Crystal record: HfAgGe2 (P4/nmm)

The starting structure is a guess, made by putting other elements into another crystal's structure, and relaxing or resizing it with learned potentials.

How was it computed?
The geometry is from r2SCAN (our DFT code, 500 eV cutoff) under symmetry constraints. Values from the hybrid HSE06 (our DFT code) and PBEsol (our DFT code) follow a separate relaxation.

Computing times, on virtual CPUs of a shared AMD EPYC server
Method | k-points | One run
r2SCAN (our DFT code) | 10×10×4 | 71 s on 1 CPU
r2SCAN (GPAW) | 10×10×4 | not given
PBEsol (our DFT code) | 10×10×4 | 38 s on 1 CPU
LAK (VASP) | 10×10×4 | not given
HSE06 (our DFT code) | 8×8×3 | 36 s on 6 CPUs
HSE03 (our DFT code) | 8×8×3 | 32 s on 6 CPUs
One run is the wall time to compute the 8-atom cell from scratch, at fixed geometry with those k-points, plus any analysis of its bands, orbitals and charges, which differs between methods.

HSE06 tends to make a metal's bands too wide and its moments too large, so a GGA is often nearer to measurement. The density of states is a broadened average over interpolated bands, and can be 20% or more from the value at the Fermi level itself.

What does the calculation predict?
Formation energy (eV/atom): r2SCAN gives −0.282, HSE06 gives −0.306, PBEsol gives −0.370
Volume per atom (Å³): r2SCAN gives 17.74, HSE06 gives 17.79, PBEsol gives 17.29
Bulk modulus (GPa): r2SCAN gives 119, HSE06 gives 118, PBEsol gives 125
Density of states at E_F (states/eV per atom): r2SCAN gives 0.38, HSE06 gives 0.37, PBEsol gives 0.39
Shear modulus (GPa): r2SCAN gives 63, HSE06 gives 64, PBEsol gives 66
Debye temperature from elasticity (K): r2SCAN gives 318, HSE06 gives 320, PBEsol gives 323

It has no band gap in r2SCAN, and the states at the Fermi level are mainly Hf d and Ge p. It has none in HSE06 or HSE03 either. LAK in the program VASP disagrees on the formation energy, giving −0.143 eV/atom.

What is known of its stability?
At 0 K, PBEsol finds no imaginary vibration at the zone centre.

Where are the atoms?
The crystal is tetragonal (P4/nmm). Its primitive cell in POSCAR format:
HfAgGe2
1.0
3.8418 0 0
0 3.8418 0
0 0 9.6154
Ge Ag Hf
4 2 2
Direct
0 0 0.5
0.5 0.5 0.5
0.5 0 0.7946
0 0.5 0.2054
0 0 0
0.5 0.5 0
0.5 0 0.2769
0 0.5 0.7231